Relaxed surfaces of V2FeB2 (P4/mbm)

Miller indices refer to the conventional cell with roughly a = 5.5 Å, c = 3.1 Å. A slab's termination, or an adsorbate's site, needn't be the most stable one. Unless it was free, the lattice is the bulk crystal's, which may come from another functional.

A (201) slab (20 B, 10 Fe and 20 V atoms), relaxed in r2SCAN:
50
Lattice="5.56 0 0 0 8.2274 0 0 0 23.6753" pbc="T T F"
B 4.881 1.931 7.331
B 3.46 6.044 7.331
V 3.819 3.833 7.545
V 4.52 7.948 7.544
Fe 2.807 1.544 7.81
Fe 5.533 5.657 7.81
B 0.661 1.079 7.974
B 2.119 5.193 7.974
V 0.925 3.3 8.06
V 1.855 7.413 8.06
B 3.408 0.028 9.368
B 4.932 4.142 9.368
V 4.582 1.921 9.519
V 3.758 6.035 9.519
Fe 2.782 3.709 9.755
Fe 5.558 7.822 9.755
V 1.784 1.386 10.06
V 0.996 5.499 10.06
B 0.63 3.294 10.248
B 2.15 7.407 10.247
B 3.399 2.252 11.382
B 4.94 6.365 11.382
V 3.77 0.041 11.551
V 4.57 4.155 11.551
Fe 0 1.83 11.838
Fe 2.78 5.944 11.838
V 1.79 3.619 12.124
V 0.99 7.733 12.124
B 2.161 1.409 12.293
B 0.62 5.522 12.293
B 4.93 0.367 13.428
B 3.41 4.48 13.428
V 3.776 2.274 13.616
V 4.564 6.388 13.616
Fe 0.002 4.065 13.92
Fe 2.778 8.179 13.92
V 0.978 1.739 14.156
V 1.802 5.853 14.156
B 2.152 3.632 14.307
B 0.628 7.746 14.307
V 4.635 0.36 15.616
V 3.705 4.475 15.616
B 4.899 2.581 15.701
B 3.441 6.695 15.701
Fe 2.753 2.117 15.866
Fe 0.027 6.23 15.866
V 1.04 3.94 16.131
V 1.741 8.054 16.131
B 0.679 1.73 16.345
B 2.1 5.843 16.345

A (211) slab (24 B, 12 Fe and 24 V atoms, net moment 0.5 μB), relaxed in r2SCAN with the first 22 atoms held:
60
Lattice="6.333 0 0 -2.9035 7.698 0 0 0 25.4772" pbc="T T F"
Fe 2.704 4.603 10.506
V 4.299 2.717 11.125
B 4.703 0.51 11.153
B -0.642 6.18 11.252
V 3.549 6.831 11.402
Fe 0.263 1.674 11.468
V 0.406 4.216 11.533
B -1.736 4.867 11.683
V 2.56 0.632 11.81
B 2.156 2.839 11.782
Fe 1.252 6.444 12.429
V 2.847 4.558 13.048
B 3.251 2.351 13.076
B 0.81 0.323 13.175
V 5.001 0.974 13.325
Fe -1.189 3.515 13.39
V -1.046 6.057 13.456
B 3.145 6.708 13.606
V 1.109 2.473 13.733
B 0.705 4.68 13.705
Fe 2.704 0.587 14.352
V 1.395 6.399 14.971
B -1.619 4.568 7.366
V -2.082 6.71 7.384
B 2.274 2.502 7.498
V 0.145 3.186 7.659
Fe 0.204 5.716 7.689
V 3.336 0.564 7.774
B 1.253 1.176 7.808
B 2.12 6.779 7.92
V 2.56 4.613 7.997
Fe 4.146 2.805 8.511
V 5.751 0.871 9.088
B 3.228 6.357 9.241
B 0.81 4.33 9.368
V -1.33 4.993 9.512
Fe -1.179 7.518 9.522
V 1.85 2.359 9.649
B -0.297 3.015 9.767
B 3.623 1.015 9.856
V 1.111 6.491 9.888
B 1.787 4.177 14.998
B -0.634 2.172 15.099
V 3.553 2.828 15.221
Fe 3.695 5.362 15.321
V 0.405 0.198 15.357
B 4.589 0.855 15.488
B -0.726 6.534 15.623
V -0.357 4.329 15.685
Fe 1.235 2.435 16.426
V 2.829 0.57 16.863
B 0.387 6.085 16.995
V 2.119 4.653 17.072
V 5.238 1.985 17.22
B 4.196 3.993 17.167
Fe 2.273 7.188 17.183
B 3.134 2.671 17.372
B 0.686 0.629 17.505
V -1.757 6.199 17.478
Fe -0.153 4.244 18.039

A (110) slab (12 B, 6 Fe and 12 V atoms), relaxed in r2SCAN with the first 10 atoms held:
30
Lattice="3.0322 0 0 0 7.863 0 0 0 25.836" pbc="T T F"
V 0 1.966 11.212
Fe 1.516 0 11.777
Fe 1.516 3.931 11.777
V 0 5.897 12.343
B 1.516 1.966 12.862
V 0 0.566 13.743
V 0 3.366 13.743
B 1.516 5.016 13.743
B 1.516 6.779 13.743
B 1.516 1.966 14.624
V 0 5.899 7.376
Fe 1.516 3.97 7.864
Fe 1.516 7.825 7.863
V 0 1.966 8.44
B 1.516 5.898 8.936
B 1.516 1.094 9.808
B 1.516 2.838 9.808
V 0 4.493 9.81
V 0 7.302 9.81
B 1.516 5.897 10.702
V 0 5.897 15.124
Fe 1.516 3.945 15.68
Fe 1.516 7.849 15.68
V 0 1.966 16.357
B 1.516 5.897 16.728
B 1.516 1.042 17.549
B 1.516 2.888 17.549
V 0 4.502 17.708
V 0 7.292 17.708
B 1.516 5.897 18.409

A (221) slab (28 B, 14 Fe and 28 V atoms), relaxed in r2SCAN with the first 25 atoms held:
70
Lattice="7.863 0 0 3.9315 7.2273 0 0 0 25.7165" pbc="T T F"
B 5.016 0.608 10.929
B 6.779 0.608 10.929
Fe 3.931 4.222 10.929
Fe 7.863 4.222 10.929
V 9.829 5.802 11.279
B 1.966 0.129 11.669
V 3.366 1.881 11.754
V 8.429 1.881 11.754
B 9.829 3.632 11.839
V 5.897 5.186 12.228
B 5.016 3.153 12.578
B 6.779 3.153 12.578
Fe 3.931 6.766 12.578
Fe 7.863 6.766 12.578
V 5.897 1.119 12.928
B 1.966 2.673 13.318
V 3.366 4.425 13.403
V 8.429 4.425 13.403
B 9.829 6.177 13.488
V 1.966 0.503 13.878
Fe 3.931 2.083 14.228
Fe 7.863 2.083 14.228
B 5.016 5.697 14.228
B 6.779 5.697 14.228
V 5.897 3.663 14.578
V 9.829 4.688 7.427
B 2.81 2.75 7.718
B 8.985 2.75 7.718
Fe 3.906 6.404 7.695
Fe 7.889 6.404 7.695
V 1.966 0.721 8.109
B 5.897 2.315 8.454
V 4.48 4.007 8.466
V 7.314 4.007 8.467
B 5.897 5.738 8.467
V 5.897 0.097 8.977
Fe 3.96 1.637 9.148
Fe 7.834 1.637 9.147
B 8.95 5.278 9.316
B 10.707 5.278 9.316
V 1.966 3.251 9.699
B 5.897 4.806 9.999
V 4.506 6.545 10.102
V 7.289 6.545 10.102
B 1.966 1.087 10.205
V 5.897 2.649 10.6
B 9.829 5.223 14.962
V 8.443 6.976 15.071
V 11.215 6.976 15.071
B 5.897 1.495 15.19
V 1.966 3.066 15.518
B 1.083 1.026 15.853
B 2.848 1.026 15.853
Fe 3.923 4.635 15.871
Fe 7.871 4.635 15.871
V 5.897 6.226 16.193
B 5.897 0.519 16.737
B 5.897 4.051 16.69
V 4.482 2.29 16.781
V 7.313 2.29 16.781
V 9.829 5.566 17.143
B 2.827 3.593 17.524
B 8.967 3.593 17.524
Fe 3.982 7.111 17.486
Fe 7.813 7.111 17.485
V 1.966 1.472 17.771
B 5.897 3.172 18.162
V 4.566 4.774 18.233
V 7.229 4.774 18.233
B 5.897 6.545 18.388

A (211) slab (48 B, 24 Fe and 48 V atoms, net moment 0.1 μB), relaxed in r2SCAN:
120
Lattice="8.2274 0 0 -3.7574 11.8511 0 0 0 26.0962" pbc="T T F"
Fe 1.147 0.371 7.432
V 1.021 5.505 8.011
B -1.143 5.832 7.989
V 3.222 11.432 7.999
B 1.073 11.746 7.974
B 3.786 2.94 8.103
B -2.219 8.812 8.119
Fe -0.732 3.726 8.313
V 5.175 4.67 8.28
Fe 1.505 9.618 8.294
B -3.081 10.275 8.323
V -0.822 10.552 8.26
V 1.589 2.642 8.392
B 2.912 4.364 8.413
V 3.804 8.546 8.389
B -0.381 1.551 8.474
B 1.835 7.471 8.54
V 5.64 1.897 8.615
V -0.343 7.815 8.622
Fe 3.335 1.051 9.035
Fe 5.631 6.979 9.133
V 3.26 6.17 9.697
V 1.001 0.221 9.787
B 7.037 0.666 9.851
B 1.051 6.588 9.864
B 6.006 3.635 9.993
B 0.006 9.56 9.999
V -0.85 5.408 10.141
Fe 3.697 10.298 10.137
V 1.382 11.338 10.122
Fe 1.468 4.39 10.157
V 3.792 3.353 10.259
V -2.204 9.293 10.264
B 5.163 5.137 10.387
B -0.831 11.062 10.378
B 1.905 2.179 10.473
V -0.302 2.599 10.499
B 4.143 8.108 10.466
V 1.918 8.524 10.508
Fe 5.592 1.778 11.128
Fe -0.412 7.704 11.135
V 3.272 0.952 11.718
V 5.501 6.874 11.736
B 3.288 7.257 11.746
B 1.057 1.341 11.763
B 0.017 4.345 11.884
B 2.251 10.275 11.874
V 7.375 0.194 12.022
V 1.387 6.114 12.012
Fe 3.704 5.09 12.067
Fe -2.282 11.013 12.088
V 6.035 4.066 12.172
V 0.039 9.991 12.168
B -0.823 5.839 12.318
B 1.411 11.766 12.31
B 4.132 2.908 12.406
V 1.918 3.301 12.425
B -1.865 8.835 12.415
V 4.153 9.225 12.42
Fe -0.406 2.479 13.049
Fe 1.831 8.407 13.047
V 5.5 1.661 13.677
B 3.29 2.051 13.682
V -0.493 7.585 13.671
B 5.52 7.978 13.69
B 2.248 5.047 13.778
B 4.484 10.971 13.787
V 1.386 0.895 13.928
V 3.618 6.82 13.924
Fe 5.948 5.796 14.029
Fe -0.05 11.724 14.008
V 0.039 4.772 14.084
V 2.277 10.692 14.074
B 7.402 0.61 14.222
B 1.408 6.541 14.212
B 0.368 9.545 14.333
B 6.364 3.628 14.35
V 4.152 4.011 14.36
V -1.847 9.934 14.378
Fe 1.837 3.182 14.961
Fe 4.06 9.108 14.968
V -0.493 2.361 15.588
B 5.51 2.778 15.631
V 1.727 8.287 15.597
B -0.48 8.707 15.623
B 4.49 5.749 15.709
B -1.501 11.675 15.718
V 3.629 1.592 15.833
V -2.367 7.532 15.837
Fe -0.043 6.495 15.939
Fe 5.956 0.588 15.959
V 2.276 5.478 15.955
V 4.513 11.399 15.974
B 1.419 1.325 16.097
B 3.647 7.251 16.103
B 0.374 4.298 16.232
B 2.615 10.219 16.245
V 0.424 10.665 16.309
V 6.392 4.715 16.399
Fe 4.021 3.906 16.963
Fe -1.91 9.835 17.061
V 1.768 3.07 17.474
V 4.013 8.989 17.482
B -0.41 3.415 17.556
B 1.807 9.335 17.622
V 5.849 2.34 17.707
B -1.486 6.522 17.683
V -0.164 8.244 17.704
V 2.248 0.333 17.837
B 4.506 0.611 17.774
Fe -0.08 1.268 17.802
V 4.478 6.216 17.816
Fe 2.157 7.16 17.783
B 3.645 2.074 17.978
B -2.361 7.946 17.993
B 2.568 5.054 18.107
V 0.404 5.38 18.085
B -3.405 10.991 18.122
V 2.674 11.305 18.097
Fe 0.278 10.515 18.665
